Relaxed crystal structures

SrCu2O4 (I41/a), relaxed in r2SCAN:
{"group": "I4_1/a", "origin": 2, "cell": {"a": 5.953, "c": 9.464}, "sites": [["Sr", "4b", 0, 0.25, 0.625], ["Cu", "8c", 0, 0, 0], ["O", "16f", 0.2603, 0.1074, 0.0783]]}

Sr2Bi2O7 (Imma), relaxed in r2SCAN:
{"group": "Imma", "cell": {"a": 7.813, "b": 10.811, "c": 7.892}, "sites": [["Sr", "4a", 0, 0, 0], ["Sr", "4d", 0.25, 0.25, 0.75], ["Bi", "4c", 0.25, 0.25, 0.25], ["Bi", "4b", 0, 0, 0.5], ["O", "4e", 0, 0.25, 0.1474], ["O", "8h", 0, 0.4051, 0.7253], ["O", "16j", 0.2115, 0.3815, 0.4401]]}

SrFeO4 (P21/c), relaxed in r2SCAN+U:
{"group": "P2_1/n", "cell": {"a": 7.05, "b": 7.375, "c": 6.692, "beta": 102.61}, "sites": [["Sr", "4e", 0.2743, 0.1595, 0.1026], ["Fe", "4e", 0.303, 0.1669, 0.6133], ["O", "4e", 0.2427, 0.0056, 0.4436], ["O", "4e", 0.3831, 0.3373, 0.4934], ["O", "4e", 0.4793, 0.1099, 0.8059], ["O", "4e", 0.1236, 0.2227, 0.7186]]}

Sr3BiVO8 (R3m), relaxed in r2SCAN:
{"group": "R3m", "cell": {"a": 5.884, "c": 20.215}, "sites": [["Sr", "3a", 0, 0, 0.002], ["Sr", "3a", 0, 0, 0.2051], ["Sr", "3a", 0, 0, 0.8077], ["Bi", "3a", 0, 0, 0.4135], ["V", "3a", 0, 0, 0.6002], ["O", "3a", 0, 0, 0.3171], ["O", "3a", 0, 0, 0.6846], ["O", "9b", 0.8146, 0.1854, 0.4411], ["O", "9b", 0.1594, 0.8406, 0.571]]}

Rb4Sr4BiV3O16 (P-1), relaxed in r2SCAN:
{"group": "P-1", "cell": {"a": 7.648, "b": 11.95, "c": 10.23, "alpha": 87.12, "beta": 92.15, "gamma": 91.18}, "sites": [["Rb", "2i", 0.6012, 0.1436, 0.4111], ["Rb", "2i", 0.6627, 0.6396, 0.4206], ["Rb", "2i", 0.1638, 0.1231, 0.083], ["Rb", "2i", 0.1498, 0.6154, 0.0721], ["Sr", "2i", 0.9816, 0.155, 0.7282], ["Sr", "2i", 1.014, 0.6277, 0.6915], ["Sr", "2i", 0.4938, 0.1102, 0.809], ["Sr", "2i", 0.5033, 0.6029, 0.799], ["Bi", "2i", 0.1717, 0.0857, 0.4354], ["V", "2i", 0.2341, 0.6204, 0.4142], ["V", "2i", 0.7331, 0.1295, 0.0919], ["V", "2i", 0.7156, 0.6247, 0.0811], ["O", "2i", 0.9247, 0.1012, 0.4953], ["O", "2i", 0.3155, 0.1084, 0.5994], ["O", "2i", 0.2742, 0.9873, 0.3059], ["O", "2i", 0.221, 0.235, 0.3385], ["O", "2i", 0.0167, 0.6406, 0.4285], ["O", "2i", 0.3259, 0.6142, 0.5715], ["O", "2i", 0.2679, 0.4981, 0.3355], ["O", "2i", 0.3149, 0.7319, 0.324], ["O", "2i", 0.5163, 0.0986, 0.0782], ["O", "2i", 0.806, 0.1484, 0.935], ["O", "2i", 0.8327, 0.0151, 0.1661], ["O", "2i", 0.766, 0.2508, 0.1772], ["O", "2i", 0.4973, 0.6054, 0.0612], ["O", "2i", 0.7993, 0.628, 0.9277], ["O", "2i", 0.7927, 0.5101, 0.1722], ["O", "2i", 0.7632, 0.7477, 0.1571]]}

Rb4Sr4BiV3O16 (P1), relaxed in r2SCAN:
{"group": "P1", "cell": {"a": 7.621, "b": 5.995, "c": 10.183, "alpha": 89.55, "beta": 90.36, "gamma": 91.41}, "sites": [["Rb", "1a", 0.64, 0.245, 0.412], ["Rb", "1a", 0.329, 0.7275, 0.5766], ["Rb", "1a", 0.1496, 0.2057, 0.0625], ["Rb", "1a", 0.8297, 0.7185, 0.9093], ["Sr", "1a", 0.9799, 0.2181, 0.6988], ["Sr", "1a", -0.0196, 0.6943, 0.2831], ["Sr", "1a", 0.4887, 0.2422, 0.7941], ["Sr", "1a", 0.4887, 0.7378, 0.1858], ["Bi", "1a", 0.198, 0.222, 0.4095], ["V", "1a", 0.771, 0.7643, 0.5703], ["V", "1a", 0.714, 0.2062, 0.0742], ["V", "1a", 0.2637, 0.7038, 0.9077], ["O", "1a", 0.9714, 0.3585, 0.452], ["O", "1a", 0.3176, 0.2272, 0.5841], ["O", "1a", 0.2475, 0.9452, 0.3118], ["O", "1a", 0.292, 0.4692, 0.2965], ["O", "1a", 0.9834, 0.8538, 0.5424], ["O", "1a", 0.6711, 0.7409, 0.419], ["O", "1a", 0.6842, 0.9765, 0.6602], ["O", "1a", 0.7435, 0.5189, 0.6585], ["O", "1a", 0.4995, 0.1354, 0.0533], ["O", "1a", 0.8013, 0.2238, 0.9186], ["O", "1a", 0.8025, -0.0095, 0.1621], ["O", "1a", 0.7459, 0.456, 0.1558], ["O", "1a", 0.4786, 0.6425, 0.9318], ["O", "1a", 0.1681, 0.7129, 0.0589], ["O", "1a", 0.2324, 0.9541, 0.8271], ["O", "1a", 0.1783, 0.4844, 0.8186]]}

K4Sr4BiV3O16 (P1), relaxed in r2SCAN+U:
{"group": "P1", "cell": {"a": 7.474, "b": 5.938, "c": 10.112, "alpha": 89.2, "beta": 90.22, "gamma": 91.78}, "sites": [["K", "1a", 0.64, 0.245, 0.412], ["K", "1a", 0.3231, 0.7353, 0.5712], ["K", "1a", 0.153, 0.2043, 0.0504], ["K", "1a", 0.8252, 0.713, 0.908], ["Sr", "1a", 0.9819, 0.2175, 0.6949], ["Sr", "1a", 0.9775, 0.6888, 0.2768], ["Sr", "1a", 0.4917, 0.253, 0.7858], ["Sr", "1a", 0.4856, 0.7364, 0.1809], ["Bi", "1a", 0.1924, 0.2165, 0.4008], ["V", "1a", 0.7686, 0.7621, 0.5678], ["V", "1a", 0.7124, 0.2059, 0.0703], ["V", "1a", 0.2631, 0.7127, 0.8989], ["O", "1a", 0.9634, 0.3534, 0.449], ["O", "1a", 0.3298, 0.2446, 0.5692], ["O", "1a", 0.2521, 0.9323, 0.3126], ["O", "1a", 0.2742, 0.4529, 0.2716], ["O", "1a", 0.9857, 0.852, 0.5358], ["O", "1a", 0.6606, 0.7325, 0.4185], ["O", "1a", 0.6824, 0.9788, 0.6556], ["O", "1a", 0.7422, 0.5194, 0.6625], ["O", "1a", 0.494, 0.1369, 0.0445], ["O", "1a", 0.8101, 0.2258, 0.9164], ["O", "1a", 0.7988, 0.988, 0.1605], ["O", "1a", 0.7415, 0.4559, 0.1538], ["O", "1a", 0.482, 0.6549, 0.9275], ["O", "1a", 0.1567, 0.7222, 0.0476], ["O", "1a", 0.2307, 0.9624, 0.814], ["O", "1a", 0.183, 0.4884, 0.8091]]}

K8Sr8BiV7O32 (P1), relaxed in r2SCAN:
{"group": "P1", "cell": {"a": 7.462, "b": 11.777, "c": 10.019, "alpha": 89.61, "beta": 90.2, "gamma": 90.7}, "sites": [["K", "1a", 0.635, 0.1225, 0.412], ["K", "1a", 0.6488, 0.6212, 0.4107], ["K", "1a", 0.3262, 0.3712, 0.5658], ["K", "1a", 0.3319, 0.864, 0.5671], ["K", "1a", 0.1529, 0.1025, 0.0576], ["K", "1a", 0.1477, 0.6017, 0.0593], ["K", "1a", 0.8271, 0.3542, 0.9128], ["K", "1a", 0.832, 0.8541, 0.9051], ["Sr", "1a", 0.981, 0.1074, 0.6984], ["Sr", "1a", 0.9918, 0.6, 0.6834], ["Sr", "1a", 0.9813, 0.3576, 0.2888], ["Sr", "1a", 0.9873, 0.8382, 0.2791], ["Sr", "1a", 0.4891, 0.1217, 0.7921], ["Sr", "1a", 0.4922, 0.6246, 0.7833], ["Sr", "1a", 0.4847, 0.373, 0.1865], ["Sr", "1a", 0.4929, 0.8678, 0.1803], ["Bi", "1a", 0.1902, 0.109, 0.4035], ["V", "1a", 0.2166, 0.6183, 0.4004], ["V", "1a", 0.7611, 0.3734, 0.5735], ["V", "1a", 0.7732, 0.8763, 0.5655], ["V", "1a", 0.717, 0.103, 0.0756], ["V", "1a", 0.7112, 0.6036, 0.0667], ["V", "1a", 0.2647, 0.3565, 0.9028], ["V", "1a", 0.2641, 0.8511, 0.8995], ["O", "1a", 0.9551, 0.1718, 0.4508], ["O", "1a", 0.3225, 0.1107, 0.5761], ["O", "1a", 0.2505, 0.9713, 0.3014], ["O", "1a", 0.2794, 0.2388, 0.2932], ["O", "1a", 0.9953, 0.6476, 0.4205], ["O", "1a", 0.314, 0.6164, 0.556], ["O", "1a", 0.2519, 0.4927, 0.3189], ["O", "1a", 0.302, 0.7276, 0.3078], ["O", "1a", 0.9818, 0.4058, 0.5528], ["O", "1a", 0.9919, 0.9136, 0.5327], ["O", "1a", 0.6633, 0.3667, 0.4178], ["O", "1a", 0.6655, 0.8659, 0.4147], ["O", "1a", 0.6791, 0.4878, 0.6572], ["O", "1a", 0.6891, 0.9841, 0.6594], ["O", "1a", 0.7201, 0.2516, 0.6654], ["O", "1a", 0.7464, 0.7504, 0.6519], ["O", "1a", 0.497, 0.0701, 0.0534], ["O", "1a", 0.4901, 0.5778, 0.0423], ["O", "1a", 0.8099, 0.1113, 0.9188], ["O", "1a", 0.8103, 0.6093, 0.9124], ["O", "1a", 0.7892, 0.491, 0.1574], ["O", "1a", 0.8068, 0.9918, 0.1628], ["O", "1a", 0.7498, 0.2287, 0.1593], ["O", "1a", 0.7499, 0.7286, 0.1514], ["O", "1a", 0.4835, 0.326, 0.9319], ["O", "1a", 0.4874, 0.8292, 0.919], ["O", "1a", 0.1617, 0.367, 0.0544], ["O", "1a", 0.1676, 0.8458, 0.0543], ["O", "1a", 0.2339, 0.4802, 0.8128], ["O", "1a", 0.2176, 0.979, 0.8239], ["O", "1a", 0.1812, 0.242, 0.8174], ["O", "1a", 0.1875, 0.7406, 0.8042]]}

Sr12BiV7O32 (P1), relaxed in r2SCAN:
{"group": "P1", "cell": {"a": 9.356, "b": 9.403, "c": 9.365, "alpha": 74.76, "beta": 74.7, "gamma": 74.78}, "sites": [["Sr", "1a", 0, 0, 0], ["Sr", "1a", 0.0189, 0.5152, 0.4636], ["Sr", "1a", 0.4942, -0.0045, 0.5096], ["Sr", "1a", 0.5441, 0.5148, -0.0616], ["Sr", "1a", 0.215, 0.2185, 0.1808], ["Sr", "1a", 0.2105, 0.708, 0.6847], ["Sr", "1a", 0.7214, 0.2127, 0.6728], ["Sr", "1a", 0.7274, 0.6951, 0.1771], ["Sr", "1a", 0.808, 0.8129, 0.7769], ["Sr", "1a", 0.831, 0.292, 0.2709], ["Sr", "1a", 0.3063, 0.8343, 0.2695], ["Sr", "1a", 0.3152, 0.2916, 0.7935], ["Bi", "1a", 0.4207, 0.4258, 0.3838], ["V", "1a", 0.4213, 0.9079, 0.8927], ["V", "1a", 0.9312, 0.4156, 0.874], ["V", "1a", 0.9144, 0.9125, 0.3908], ["V", "1a", 0.6077, 0.605, 0.5601], ["V", "1a", 0.6128, 0.0987, 0.0751], ["V", "1a", 0.1165, 0.6021, 0.0699], ["V", "1a", 0.1007, 0.0991, 0.5854], ["O", "1a", 0.2711, 0.346, 0.3321], ["O", "1a", 0.3519, 0.8265, 0.7919], ["O", "1a", 0.828, 0.346, 0.7959], ["O", "1a", 0.8529, 0.819, 0.2954], ["O", "1a", 0.6803, 0.6849, 0.66], ["O", "1a", 0.7275, 0.1668, 0.1394], ["O", "1a", 0.1852, 0.6967, 0.1574], ["O", "1a", 0.1963, 0.1707, 0.669], ["O", "1a", 0.2722, 0.5976, 0.4588], ["O", "1a", 0.5062, 0.2589, 0.5391], ["O", "1a", 0.5888, 0.479, 0.2116], ["O", "1a", 0.2825, 0.0285, -0.0079], ["O", "1a", 0.5128, 0.7712, 0.0184], ["O", "1a", 0.5476, 0.0063, 0.7645], ["O", "1a", 0.8039, 0.5534, -0.0422], ["O", "1a", 0.0204, 0.2775, 0.0035], ["O", "1a", 0.068, 0.4916, 0.7364], ["O", "1a", 0.7694, 0.0339, 0.4805], ["O", "1a", -0.0018, 0.7825, 0.526], ["O", "1a", 0.0385, 0.0172, 0.2616], ["O", "1a", 0.7435, 0.48, 0.4657], ["O", "1a", 0.5241, 0.7411, 0.4275], ["O", "1a", 0.4777, 0.5092, 0.6871], ["O", "1a", 0.7326, 0.9554, 0.994], ["O", "1a", 0.529, 0.2382, 0.9429], ["O", "1a", 0.4718, 1.037, 0.2208], ["O", "1a", 0.2592, 0.4799, 0.9766], ["O", "1a", 1.0212, 0.7339, 0.9428], ["O", "1a", 0.9909, 0.5008, 0.2], ["O", "1a", 0.232, 0.9697, 0.4911], ["O", "1a", 0.9984, 0.2356, 0.4668], ["O", "1a", 0.9708, 1.0114, 0.7237]]}

Rb8Sr8BiV7O32 (P1), relaxed in r2SCAN:
{"group": "P1", "cell": {"a": 7.612, "b": 11.881, "c": 10.095, "alpha": 89.8, "beta": 90.27, "gamma": 90.63}, "sites": [["Rb", "1a", 0.635, 0.1225, 0.41], ["Rb", "1a", 0.6422, 0.6219, 0.4102], ["Rb", "1a", 0.3254, 0.3702, 0.5718], ["Rb", "1a", 0.3357, 0.8649, 0.575], ["Rb", "1a", 0.147, 0.1072, 0.0646], ["Rb", "1a", 0.14, 0.6062, 0.0684], ["Rb", "1a", 0.8286, 0.3599, 0.9112], ["Rb", "1a", 0.8323, 0.8591, 0.9061], ["Sr", "1a", 0.9782, 0.1103, 0.7002], ["Sr", "1a", 0.9869, 0.6041, 0.6869], ["Sr", "1a", 0.9806, 0.3613, 0.2931], ["Sr", "1a", 0.9854, 0.8434, 0.2831], ["Sr", "1a", 0.4874, 0.1234, 0.7949], ["Sr", "1a", 0.4849, 0.6233, 0.7902], ["Sr", "1a", 0.4842, 0.375, 0.1889], ["Sr", "1a", 0.4902, 0.8697, 0.1845], ["Bi", "1a", 0.1941, 0.1139, 0.4091], ["V", "1a", 0.2124, 0.6223, 0.4061], ["V", "1a", 0.758, 0.377, 0.5753], ["V", "1a", 0.7733, 0.8797, 0.5668], ["V", "1a", 0.7142, 0.1048, 0.0763], ["V", "1a", 0.7078, 0.6057, 0.0702], ["V", "1a", 0.2619, 0.3569, 0.9084], ["V", "1a", 0.2624, 0.8523, 0.9057], ["O", "1a", 0.9632, 0.1778, 0.4526], ["O", "1a", 0.312, 0.1131, 0.5854], ["O", "1a", 0.2487, 0.975, 0.309], ["O", "1a", 0.2848, 0.2436, 0.3028], ["O", "1a", 0.9961, 0.6536, 0.4225], ["O", "1a", 0.3009, 0.618, 0.5634], ["O", "1a", 0.2461, 0.4973, 0.3248], ["O", "1a", 0.3006, 0.731, 0.3164], ["O", "1a", 0.9736, 0.4121, 0.5585], ["O", "1a", 0.9869, 0.9184, 0.5369], ["O", "1a", 0.6695, 0.3706, 0.4181], ["O", "1a", 0.6726, 0.8695, 0.4147], ["O", "1a", 0.6724, 0.4886, 0.6601], ["O", "1a", 0.688, 0.9864, 0.66], ["O", "1a", 0.719, 0.2536, 0.6621], ["O", "1a", 0.7476, 0.7539, 0.6504], ["O", "1a", 0.4989, 0.0703, 0.057], ["O", "1a", 0.4911, 0.5775, 0.05], ["O", "1a", 0.8001, 0.1126, 0.9188], ["O", "1a", 0.7971, 0.6113, 0.9142], ["O", "1a", 0.789, 0.4945, 0.1593], ["O", "1a", 0.8048, 0.9951, 0.1631], ["O", "1a", 0.7471, 0.2305, 0.158], ["O", "1a", 0.7472, 0.7308, 0.1527], ["O", "1a", 0.4767, 0.3252, 0.9333], ["O", "1a", 0.4803, 0.8259, 0.9228], ["O", "1a", 0.1681, 0.3656, 0.0617], ["O", "1a", 0.1741, 0.8525, 0.0617], ["O", "1a", 0.2302, 0.4814, 0.8229], ["O", "1a", 0.2213, 0.9788, 0.8285], ["O", "1a", 0.1757, 0.245, 0.8221], ["O", "1a", 0.1799, 0.7417, 0.8149]]}
